Relaxed structures from a DFT study of interstitial O in a stack of orthorhombic Hf0.5Zr0.5O2 between W(001) electrodes with 6.0 more O per nm²

They can include metastable forms and reference structures, such as a clean host or a free molecule. Learned potentials proposed many of the starting structures, and made any amorphous part.

A periodic cell (Hf30O136W78Zr30), relaxed in r2SCAN:
274
Lattice="11.3919 0 0 0.3881 11.6729 0 0.3466 0.543 26.3883" pbc="T T T"
W 9.774 0.303 0.034
W 6.623 6.849 0.025
W 3.989 8.682 0.044
W 8.391 9.419 0.045
W 2.879 1.441 0.102
W 0.352 3.134 0.07
W 2.218 5.87 0.087
W 5.09 1.961 1.542
W 6.945 4.559 1.533
W 8.823 7.176 1.549
W 1.813 8.155 1.549
W 6.199 9.104 1.54
W 10.611 9.826 1.545
W 7.624 0.049 1.569
W 0.641 0.882 1.551
W 9.475 2.644 1.575
W 2.529 3.687 1.578
W 11.32 5.361 1.591
W 4.387 6.433 1.563
W 3.664 10.9 1.58
W 9.85 0.465 3.14
W 4.737 4.132 3.138
W 9.129 4.962 3.144
W 6.592 6.811 3.14
W 8.426 9.474 3.148
W 1.445 10.375 3.146
W 5.847 11.316 3.15
W 2.891 1.43 3.161
W 7.282 2.298 3.156
W 0.295 3.167 3.183
W 2.159 5.898 3.173
W 10.995 7.659 3.152
W 4.019 8.62 3.167
W 4.37 6.357 4.643
W 0.677 0.956 4.671
W 5.088 1.877 4.699
W 9.47 2.729 4.714
W 2.501 3.659 4.678
W 6.922 4.542 4.696
W 11.32 5.425 4.709
W 8.78 7.239 4.682
W 1.813 8.143 4.66
W 6.223 9.061 4.667
W 10.638 9.926 4.662
W 3.677 10.859 4.699
W 8.046 11.72 4.73
W 9.881 0.503 6.228
W 2.891 1.417 6.239
W 1.517 10.379 6.25
W 7.251 2.285 6.307
W 0.231 3.237 6.34
W 4.709 4.094 6.31
W 9.095 5.002 6.256
W 2.145 5.889 6.286
W 6.546 6.791 6.264
W 10.998 7.702 6.251
W 4.021 8.599 6.314
W 8.478 9.507 6.311
W 5.878 11.266 6.311
W 4.35 6.401 7.636
W 0.75 0.948 7.74
W 2.472 3.587 7.735
W 6.24 9.053 7.716
W 10.785 10.058 7.725
W 8.699 7.193 7.79
W 1.719 8.007 7.774
W 4.995 1.817 7.892
W 9.199 2.619 7.857
W 7.058 4.626 7.908
W 11.259 5.672 7.909
W 3.647 11.031 7.916
W 8.321 11.639 8.098
O 6.401 0.834 9.189
O 1.499 2.082 9.327
O 9.881 6.378 9.26
O 11.834 11.495 9.32
O 3.853 0.718 9.374
O 9.075 1.16 9.446
O 8.319 3.755 9.356
O 10.7 9.056 9.428
O 2.855 4.305 9.484
O 5.524 9.304 9.527
O 4.288 6.691 9.557
O 7.851 7.796 9.568
O 3.04 10.26 9.742
O 5.136 3.018 9.841
O 6.401 5.314 9.773
O 1.83 7.98 9.775
O 0.649 5.565 9.883
O 8.335 10.56 9.975
O 10.676 3.264 10.403
Zr 1.884 0.338 10.454
Zr 8.191 5.867 10.472
Zr 11.37 7.394 10.546
Zr 3.714 8.451 10.49
Zr 10.315 10.803 10.537
Zr 4.522 4.864 10.577
Zr 1.162 3.768 10.675
Zr 5.277 1.267 10.847
Zr 7.12 9.176 10.877
Zr 8.991 2.491 10.995
O 6.298 11.151 11.818
O 7.176 1.828 11.887
O 9.861 6.481 11.884
O 10.684 9.058 11.903
O 0.793 11.2 11.878
O 3.458 0.465 12.022
O 1.353 1.965 11.989
O 2.947 4.165 11.993
O 8.29 4.319 11.956
O 3.762 6.733 11.973
O 5.329 8.792 11.981
O 7.384 7.258 12.135
O 9.38 0.366 12.222
O 1.142 7.383 12.432
O 2.947 9.568 12.43
O 5.665 5.073 12.458
O 4.918 2.451 12.636
O 0.545 4.683 12.604
O 8.227 9.724 12.58
O 9.998 2.683 12.898
Hf 4.72 10.492 12.988
Hf 1.039 9.386 13.11
Hf 7.923 11.703 13.134
Hf 11.218 1.08 13.227
Hf 2.988 2.378 13.225
Hf 6.669 3.451 13.197
Hf 10.016 4.72 13.223
Hf 2.224 5.809 13.171
Hf 5.449 6.995 13.176
Hf 9.22 8.047 13.17
O 7.333 1.714 14.423
O 6.172 11.208 14.359
O 1.254 1.978 14.539
O 8.156 4.269 14.484
O 9.74 6.417 14.46
O 3.741 6.484 14.504
O 4.944 8.941 14.49
O 10.658 8.919 14.457
O 0.923 11.084 14.468
O 2.869 3.99 14.56
O 3.653 0.985 14.797
O 7.872 8.118 14.852
O 1.764 8.529 14.904
O 10.092 1.086 15.041
O 5.541 3.422 15.008
O 1.136 5.856 15.015
O 6.136 6.149 14.978
O 8.589 10.833 14.979
O 10.609 3.918 15.134
Zr 5.61 1.41 15.684
Zr 8.965 2.681 15.696
Zr 8.027 6.097 15.749
Zr 11.409 7.382 15.749
Zr 6.875 9.662 15.698
Zr 1.12 3.874 15.796
Zr 4.468 4.946 15.81
Zr 3.524 8.248 15.843
Zr 10.452 10.789 15.771
Zr 1.91 0.504 15.912
O 7.394 1.897 16.962
O 8.309 4.423 17.014
O 9.858 6.643 16.998
O 5.367 8.894 17.025
O 10.798 9.111 17.021
O 6.224 11.416 16.957
O 1.413 2.148 17.087
O 2.935 4.305 17.143
O 3.861 6.726 17.125
O 0.828 11.338 17.063
O 2.895 9.648 17.234
O 4.935 2.436 17.409
O 1.292 7.433 17.435
O 8.082 9.717 17.427
O 3.218 0.443 17.517
O 10.098 2.717 17.518
O 5.695 5.056 17.503
O 7.416 7.095 17.518
O 0.495 4.83 17.567
O 9.824 11.755 17.554
Hf 6.71 3.459 18.233
Hf 7.924 11.718 18.238
Hf 9.981 4.74 18.273
Hf 9.114 8.162 18.279
Hf 1.057 9.453 18.26
Hf 4.657 10.472 18.259
Hf 11.133 1.191 18.369
Hf 3.118 2.436 18.393
Hf 2.196 5.829 18.414
Hf 5.553 7.04 18.361
O 7.297 1.725 19.529
O 9.691 6.407 19.547
O 10.647 8.881 19.535
O 0.694 11.045 19.549
O 6.167 11.175 19.517
O 8.199 4.209 19.554
O 5.156 8.715 19.566
O 1.305 1.811 19.651
O 2.71 4.011 19.721
O 3.746 6.453 19.673
O 5.443 3.483 19.863
O 1.749 8.401 19.879
O 3.398 10.469 19.898
O 9.982 1.185 20.045
O 3.786 1.382 20.025
O 10.685 3.79 19.97
O 7.924 8.184 19.985
O 8.598 10.787 19.97
O 1.015 5.829 20.111
O 6.186 6.096 20.063
Zr 5.659 1.433 20.8
Zr 11.379 7.408 20.83
Zr 10.417 10.823 20.814
Zr 8.955 2.736 20.859
Zr 4.49 4.901 20.948
Zr 8.027 6.167 20.854
Zr 3.513 8.477 20.881
Zr 6.939 9.713 20.928
Zr 2.502 11.977 20.89
Zr 1.031 3.789 21.035
O 8.323 4.511 22.14
O 9.869 6.707 22.134
O 10.779 9.213 22.115
O 0.868 11.308 22.064
O 6.367 11.535 22.092
O 7.456 2.04 22.201
O 5.348 9.086 22.161
O 1.513 2.124 22.308
O 5.009 2.696 22.292
O 3.844 6.875 22.272
O 10.413 2.969 22.376
O 2.94 4.365 22.354
O 1.345 7.67 22.405
O 2.896 9.703 22.443
O 5.804 5.197 22.506
O 7.421 7.361 22.509
O 8.258 9.896 22.54
O 9.87 12.054 22.483
O 3.384 0.491 22.552
O 0.517 5.079 22.636
Hf 11.168 1.236 23.248
Hf 2.184 6.09 23.346
Hf 5.606 7.144 23.348
Hf 1.025 9.624 23.335
Hf 3.349 2.438 23.432
Hf 6.664 3.563 23.441
Hf 9.98 4.874 23.357
Hf 7.991 11.866 23.445
Hf 9.19 8.256 23.451
Hf 4.634 10.539 23.507
O 4.959 3.706 24.62
O 9.362 6.411 24.616
O 10.874 8.787 24.588
O 6.352 11.015 24.58
O 0.891 11.351 24.598
O 8.269 3.972 24.74
O 5.015 8.603 24.674
O 6.954 1.735 24.799
O 10.199 1.847 24.834
O 4.12 1.166 24.927
O 3.582 5.865 24.873
O 2.011 2.858 24.996
O 6.279 6.161 24.988
O 1.379 7.133 24.998
O 7.942 8.63 25.047
O 3.139 10.201 25.004
O 9.216 11.163 24.968
O 10.973 4.495 25.08
W 5.071 4.792 26.248
W 6.138 11.998 26.294
W 7.668 2.922 26.381
W 9.54 5.455 26.364
W 11.472 8.089 26.378
W 1.798 10.905 26.381

A periodic cell (Hf30O137W78Zr30), relaxed in HSE06:
275
Lattice="11.3919 0 0 0.3881 11.6729 0 0.3466 0.543 26.3883" pbc="T T T"
W 9.272 4.947 0.007
W 6.699 6.892 0.048
W 4.107 8.747 0.046
W 8.493 9.446 0.025
W 2.972 1.542 0.109
W 0.435 3.217 0.08
W 2.251 5.902 0.085
W 9.968 0.433 0.154
W 7.72 0.09 1.596
W 0.733 0.945 1.581
W 5.166 1.987 1.583
W 9.547 2.708 1.607
W 2.606 3.747 1.609
W 7.018 4.581 1.556
W 11.39 5.434 1.614
W 4.444 6.481 1.594
W 8.889 7.209 1.583
W 1.906 8.194 1.577
W 6.285 9.147 1.558
W 10.667 9.889 1.597
W 3.739 10.956 1.599
W 9.931 0.52 3.21
W 2.975 1.477 3.198
W 7.367 2.338 3.182
W 0.376 3.221 3.21
W 4.811 4.165 3.178
W 9.199 5.012 3.184
W 2.227 5.94 3.199
W 6.655 6.85 3.163
W 11.059 7.707 3.177
W 4.091 8.67 3.182
W 8.498 9.52 3.174
W 1.517 10.419 3.157
W 5.927 11.361 3.161
W 0.755 0.999 4.698
W 5.178 1.914 4.742
W 9.55 2.776 4.744
W 2.582 3.704 4.703
W 6.985 4.568 4.73
W 11.38 5.476 4.736
W 4.428 6.399 4.668
W 8.831 7.276 4.7
W 1.871 8.182 4.685
W 6.286 9.096 4.695
W 10.702 9.972 4.707
W 3.748 10.901 4.719
W 8.12 11.765 4.771
W 9.934 0.6 6.314
W 2.992 1.438 6.272
W 0.355 3.282 6.348
W 4.763 4.141 6.347
W 9.162 5.011 6.305
W 2.201 5.928 6.307
W 6.602 6.815 6.272
W 11.035 7.735 6.275
W 4.074 8.623 6.323
W 8.546 9.55 6.321
W 1.565 10.41 6.257
W 5.938 11.278 6.323
W 7.32 2.327 6.351
W 4.387 6.433 7.662
W 0.841 0.917 7.763
W 2.519 3.573 7.784
W 8.7 7.219 7.816
W 1.718 8.006 7.814
W 6.285 9.109 7.765
W 10.836 10.128 7.766
W 5.123 1.839 7.947
W 7.107 4.623 7.934
W 11.254 5.741 7.948
W 9.573 2.798 7.969
W 3.695 11.044 7.963
W 8.357 11.661 8.14
O 6.446 0.902 9.255
O 1.643 2.091 9.296
O 9.85 6.442 9.29
O 11.847 11.552 9.325
O 3.911 0.633 9.424
O 8.283 3.812 9.366
O 10.768 9.114 9.446
O 9.028 1.115 9.483
O 2.751 4.361 9.52
O 7.784 7.842 9.546
O 5.513 9.374 9.507
O 4.291 6.689 9.557
O 2.996 10.243 9.726
O 5.043 2.977 9.8
O 10.621 3.12 9.804
O 6.369 5.306 9.757
O 1.812 7.934 9.79
O 0.559 5.561 9.894
O 8.326 10.532 9.977
Zr 1.904 0.334 10.474
Zr 8.133 5.924 10.49
Zr 3.685 8.456 10.498
Zr 10.295 10.837 10.545
Zr 1.054 3.736 10.606
Zr 4.48 4.846 10.577
Zr 11.34 7.419 10.586
Zr 5.274 1.232 10.906
Zr 8.916 2.518 10.935
Zr 7.073 9.208 10.93
O 7.177 1.869 11.88
O 1.315 1.975 11.901
O 8.291 4.344 11.941
O 9.814 6.506 11.893
O 3.72 6.684 11.928
O 5.261 8.783 11.934
O 10.651 9.076 11.91
O 0.792 11.199 11.854
O 6.271 11.157 11.876
O 2.898 4.149 11.957
O 3.406 0.442 12.102
O 7.34 7.28 12.102
O 9.331 0.349 12.225
O 2.888 9.45 12.336
O 5.639 5.042 12.395
O 1.074 7.366 12.43
O 0.491 4.69 12.48
O 4.901 2.459 12.594
O 10.135 2.73 12.561
O 8.178 9.711 12.608
Hf 2.178 5.784 13.149
Hf 5.408 6.992 13.143
Hf 1.001 9.363 13.13
Hf 4.582 10.419 13.13
Hf 11.182 1.063 13.182
Hf 2.964 2.409 13.202
Hf 6.632 3.472 13.231
Hf 9.996 4.719 13.222
Hf 9.189 8.052 13.21
Hf 7.878 11.704 13.178
O 7.268 1.721 14.433
O 5.211 8.725 14.421
O 0.713 11.04 14.408
O 6.115 11.228 14.404
O 1.263 1.855 14.461
O 2.788 4.05 14.502
O 8.189 4.21 14.47
O 9.699 6.38 14.468
O 3.709 6.538 14.459
O 10.626 8.863 14.457
O 9.983 1.117 14.941
O 3.69 1.418 14.944
O 6.147 6.084 14.91
O 7.924 8.101 14.924
O 1.671 8.443 14.947
O 3.437 10.485 14.88
O 5.53 3.479 15.031
O 10.619 3.798 15.037
O 1.041 5.804 14.978
O 8.559 10.813 14.979
Zr 5.568 1.438 15.719
Zr 8.923 2.66 15.735
Zr 7.993 6.094 15.75
Zr 3.541 8.432 15.718
Zr 6.861 9.667 15.689
Zr 10.442 10.777 15.738
Zr 2.02 0.326 15.76
Zr 1.099 3.797 15.782
Zr 4.419 5.011 15.769
Zr 11.372 7.334 15.751
O 7.377 1.925 16.994
O 1.388 2.114 17.043
O 8.275 4.427 17.019
O 9.808 6.609 17.01
O 3.804 6.782 17.034
O 5.341 8.942 16.984
O 10.729 9.102 16.996
O 0.847 11.294 16.969
O 6.227 11.428 16.969
O 2.911 4.286 17.085
O 2.894 9.466 17.445
O 3.17 0.389 17.521
O 4.936 2.415 17.512
O 10.083 2.722 17.513
O 0.467 4.781 17.537
O 5.615 5.064 17.501
O 7.362 7.097 17.503
O 1.134 7.379 17.513
O 8.041 9.719 17.461
O 9.82 11.77 17.507
Hf 1.012 9.403 18.24
Hf 7.91 11.723 18.232
Hf 11.154 1.156 18.275
Hf 3.056 2.405 18.325
Hf 6.66 3.477 18.258
Hf 9.953 4.731 18.279
Hf 2.163 5.817 18.347
Hf 5.478 7.056 18.302
Hf 9.07 8.149 18.262
Hf 4.621 10.467 18.256
O 7.267 1.723 19.54
O 5.162 8.722 19.544
O 10.602 8.888 19.524
O 0.709 11.059 19.486
O 6.141 11.2 19.512
O 1.269 1.848 19.617
O 8.185 4.201 19.557
O 9.662 6.4 19.559
O 3.701 6.5 19.622
O 2.723 4.027 19.665
O 9.981 1.156 20.011
O 3.728 1.41 20.048
O 5.471 3.483 19.98
O 10.645 3.786 20.015
O 6.137 6.102 20.04
O 7.906 8.152 20.013
O 1.669 8.431 19.963
O 3.433 10.462 20.01
O 8.562 10.776 19.983
O 0.997 5.805 20.091
Zr 10.418 10.79 20.747
Zr 5.613 1.427 20.79
Zr 8.935 2.686 20.83
Zr 7.98 6.14 20.848
Zr 11.32 7.375 20.806
Zr 3.486 8.456 20.848
Zr 6.877 9.693 20.848
Zr 2.435 11.989 20.829
Zr 4.441 4.952 20.894
Zr 1.04 3.786 20.955
O 0.842 11.224 21.998
O 8.264 4.466 22.129
O 9.83 6.633 22.143
O 5.327 8.971 22.117
O 10.686 9.165 22.089
O 6.235 11.46 22.071
O 7.425 1.942 22.175
O 3.769 6.812 22.237
O 1.41 2.08 22.27
O 2.925 4.298 22.312
O 4.993 2.555 22.426
O 10.268 2.871 22.436
O 1.206 7.552 22.435
O 5.729 5.15 22.497
O 2.87 9.52 22.54
O 8.117 9.812 22.53
O 9.825 11.934 22.466
O 0.496 4.955 22.631
O 7.383 7.248 22.559
O 3.627 12.088 22.579
Hf 11.103 1.128 23.207
Hf 2.137 6.028 23.342
Hf 0.949 9.536 23.311
Hf 3.229 2.356 23.371
Hf 6.67 3.525 23.361
Hf 9.947 4.792 23.361
Hf 5.54 7.089 23.36
Hf 9.123 8.204 23.428
Hf 4.61 10.454 23.403
Hf 7.903 11.757 23.383
O 0.921 11.256 24.523
O 9.323 6.343 24.648
O 10.812 8.749 24.588
O 6.219 11.044 24.585
O 8.287 3.832 24.689
O 4.981 8.617 24.658
O 5.244 3.802 24.768
O 4.123 1.326 24.939
O 6.969 1.634 24.881
O 10.33 1.786 24.896
O 3.594 5.883 24.863
O 9.063 11.006 24.864
O 2.075 2.966 25.017
O 6.288 6.235 25.048
O 1.444 7.213 25.008
O 11.007 4.542 25.107
O 7.946 8.598 25.083
O 3.252 10.315 25.064
W 5.166 4.865 26.306
W 11.596 8.238 26.348
W 1.846 10.776 26.333
W 6.243 12.051 26.276
W 7.728 2.886 26.358

A periodic cell (Hf30O136W78Zr30), relaxed in HSE06:
274
Lattice="11.3919 0 0 0.3881 11.6729 0 0.3466 0.543 26.3883" pbc="T T T"
W 9.282 4.953 0.024
W 8.491 9.443 0.034
W 9.965 0.428 0.149
W 2.974 1.54 0.111
W 0.445 3.225 0.089
W 2.265 5.912 0.084
W 6.699 6.877 0.061
W 4.093 8.749 0.052
W 6.285 9.148 1.55
W 7.728 0.092 1.588
W 0.737 0.952 1.576
W 5.174 1.991 1.57
W 9.557 2.709 1.605
W 2.612 3.752 1.6
W 7.028 4.58 1.555
W 11.399 5.441 1.614
W 4.451 6.479 1.581
W 8.894 7.216 1.582
W 1.91 8.201 1.58
W 10.676 9.893 1.589
W 3.742 10.958 1.595
W 9.938 0.523 3.208
W 2.98 1.481 3.191
W 7.373 2.339 3.18
W 0.383 3.227 3.209
W 4.818 4.169 3.173
W 9.208 5.015 3.185
W 2.237 5.949 3.198
W 6.662 6.851 3.164
W 11.067 7.712 3.176
W 4.099 8.672 3.18
W 8.506 9.523 3.174
W 1.523 10.424 3.159
W 5.933 11.364 3.157
W 0.762 1.005 4.689
W 5.185 1.919 4.73
W 9.556 2.777 4.741
W 2.589 3.71 4.692
W 6.994 4.57 4.725
W 11.39 5.479 4.733
W 4.439 6.402 4.657
W 8.843 7.278 4.697
W 1.882 8.188 4.684
W 6.296 9.099 4.681
W 10.712 9.978 4.698
W 3.757 10.906 4.71
W 8.13 11.768 4.765
W 9.945 0.596 6.31
W 2.989 1.444 6.262
W 7.332 2.33 6.346
W 0.359 3.288 6.345
W 4.77 4.142 6.339
W 9.168 5.017 6.306
W 2.213 5.938 6.307
W 6.612 6.817 6.275
W 11.05 7.739 6.272
W 4.09 8.627 6.321
W 8.553 9.553 6.322
W 1.581 10.419 6.258
W 5.945 11.289 6.315
W 0.839 0.937 7.746
W 4.398 6.434 7.651
W 6.298 9.106 7.736
W 2.532 3.592 7.763
W 8.732 7.217 7.808
W 1.734 8.019 7.814
W 10.853 10.121 7.753
W 5.107 1.83 7.908
W 7.106 4.632 7.923
W 11.284 5.747 7.939
W 3.708 11.041 7.938
W 9.562 2.8 7.951
W 8.381 11.673 8.121
O 6.461 0.904 9.235
O 1.636 2.095 9.302
O 9.883 6.424 9.286
O 11.868 11.545 9.325
O 3.924 0.671 9.384
O 8.287 3.812 9.37
O 9.049 1.106 9.502
O 2.789 4.347 9.524
O 10.768 9.118 9.45
O 5.547 9.337 9.513
O 4.296 6.689 9.567
O 7.841 7.821 9.564
O 3.057 10.251 9.738
O 5.091 3.013 9.833
O 10.632 3.148 9.837
O 6.381 5.323 9.769
O 1.835 7.97 9.808
O 0.606 5.569 9.918
O 8.34 10.534 9.983
Zr 1.917 0.334 10.433
Zr 8.159 5.905 10.468
Zr 3.718 8.442 10.467
Zr 10.309 10.838 10.524
Zr 1.073 3.741 10.586
Zr 4.499 4.852 10.565
Zr 11.36 7.421 10.557
Zr 5.296 1.267 10.848
Zr 8.938 2.533 10.913
Zr 7.117 9.187 10.886
O 6.297 11.163 11.829
O 7.201 1.858 11.882
O 1.336 1.967 11.921
O 9.833 6.498 11.895
O 10.652 9.063 11.912
O 0.792 11.2 11.864
O 3.451 0.467 12.021
O 2.915 4.149 11.976
O 8.29 4.339 11.951
O 3.737 6.727 11.966
O 5.303 8.794 11.953
O 7.351 7.266 12.12
O 9.366 0.325 12.266
O 5.637 5.063 12.436
O 1.118 7.39 12.431
O 2.929 9.575 12.444
O 0.501 4.693 12.511
O 4.912 2.44 12.619
O 10.138 2.73 12.583
O 8.177 9.709 12.605
Hf 4.705 10.482 12.978
Hf 2.186 5.788 13.137
Hf 1.018 9.379 13.111
Hf 11.197 1.07 13.173
Hf 2.964 2.383 13.183
Hf 6.64 3.454 13.204
Hf 9.995 4.726 13.214
Hf 5.415 6.988 13.165
Hf 9.191 8.05 13.182
Hf 7.917 11.695 13.16
O 7.272 1.701 14.433
O 6.136 11.187 14.371
O 1.234 1.965 14.494
O 2.816 3.992 14.542
O 8.157 4.213 14.479
O 9.69 6.404 14.471
O 3.707 6.468 14.498
O 4.921 8.908 14.473
O 10.637 8.904 14.464
O 0.883 11.086 14.462
O 3.62 0.996 14.806
O 7.829 8.097 14.867
O 1.734 8.513 14.916
O 10.014 1.1 14.951
O 5.485 3.407 15.003
O 1.056 5.833 14.973
O 6.113 6.099 14.953
O 8.558 10.807 14.994
O 10.585 3.831 15.057
Zr 5.557 1.398 15.687
Zr 8.916 2.655 15.732
Zr 6.84 9.649 15.701
Zr 1.078 3.863 15.769
Zr 4.422 4.932 15.799
Zr 7.987 6.085 15.75
Zr 11.368 7.369 15.752
Zr 3.498 8.229 15.829
Zr 10.435 10.792 15.751
Zr 1.864 0.516 15.884
O 7.337 1.896 16.97
O 8.274 4.415 17.013
O 9.812 6.636 17.003
O 5.316 8.886 17.003
O 10.753 9.109 17.008
O 0.788 11.333 17.034
O 6.183 11.403 16.951
O 1.367 2.137 17.054
O 2.885 4.287 17.124
O 3.819 6.707 17.109
O 2.854 9.595 17.252
O 4.884 2.411 17.418
O 1.229 7.401 17.429
O 8.021 9.694 17.437
O 3.155 0.418 17.504
O 10.058 2.704 17.506
O 0.438 4.807 17.53
O 5.639 5.03 17.494
O 7.363 7.074 17.499
O 9.772 11.76 17.5
Hf 7.877 11.697 18.234
Hf 6.651 3.442 18.253
Hf 9.934 4.721 18.29
Hf 9.055 8.139 18.286
Hf 1.011 9.416 18.254
Hf 4.594 10.449 18.253
Hf 11.081 1.161 18.361
Hf 3.063 2.409 18.387
Hf 2.137 5.797 18.407
Hf 5.507 7.012 18.357
O 7.224 1.694 19.531
O 5.089 8.693 19.543
O 10.599 8.837 19.535
O 0.622 11.018 19.516
O 6.117 11.152 19.501
O 1.263 1.774 19.631
O 8.163 4.157 19.556
O 9.616 6.376 19.562
O 2.65 3.992 19.712
O 3.698 6.425 19.664
O 5.388 3.453 19.895
O 1.693 8.363 19.882
O 3.343 10.438 19.92
O 8.554 10.739 19.948
O 9.914 1.141 20.028
O 3.733 1.359 20.032
O 10.643 3.738 19.974
O 6.141 6.054 20.05
O 7.848 8.135 19.985
O 0.936 5.79 20.09
Zr 5.6 1.412 20.805
Zr 11.315 7.368 20.84
Zr 10.373 10.77 20.803
Zr 8.914 2.693 20.864
Zr 4.435 4.897 20.945
Zr 7.965 6.135 20.887
Zr 3.456 8.433 20.879
Zr 6.87 9.681 20.877
Zr 2.44 11.953 20.876
Zr 0.976 3.772 21.034
O 0.821 11.245 22.019
O 8.281 4.461 22.131
O 9.817 6.654 22.148
O 5.309 8.994 22.119
O 10.716 9.165 22.109
O 6.262 11.467 22.064
O 7.403 1.968 22.18
O 1.433 2.081 22.301
O 2.903 4.32 22.344
O 3.787 6.817 22.257
O 4.971 2.624 22.354
O 10.34 2.908 22.391
O 1.276 7.589 22.39
O 5.76 5.157 22.492
O 2.859 9.598 22.481
O 8.16 9.829 22.492
O 9.816 11.981 22.468
O 0.479 5.015 22.636
O 7.374 7.281 22.55
O 3.676 12.113 22.56
Hf 11.107 1.146 23.237
Hf 3.256 2.386 23.405
Hf 6.652 3.526 23.411
Hf 9.934 4.814 23.395
Hf 2.146 6.055 23.364
Hf 5.539 7.094 23.388
Hf 0.966 9.56 23.36
Hf 4.61 10.467 23.44
Hf 7.908 11.777 23.411
Hf 9.129 8.222 23.461
O 0.92 11.298 24.53
O 9.335 6.363 24.65
O 10.821 8.756 24.584
O 6.241 11.044 24.573
O 5.127 3.782 24.716
O 8.279 3.864 24.684
O 4.987 8.623 24.654
O 9.066 10.98 24.846
O 4.116 1.292 24.932
O 6.96 1.661 24.86
O 10.229 1.778 24.877
O 3.615 5.918 24.854
O 2.072 2.967 25.017
O 6.299 6.209 25.043
O 1.458 7.246 24.992
O 3.227 10.292 25.038
O 11.008 4.536 25.105
O 7.938 8.596 25.081
W 5.161 4.849 26.296
W 6.244 12.047 26.285
W 7.74 2.901 26.375
W 11.608 8.241 26.359
W 1.845 10.799 26.352
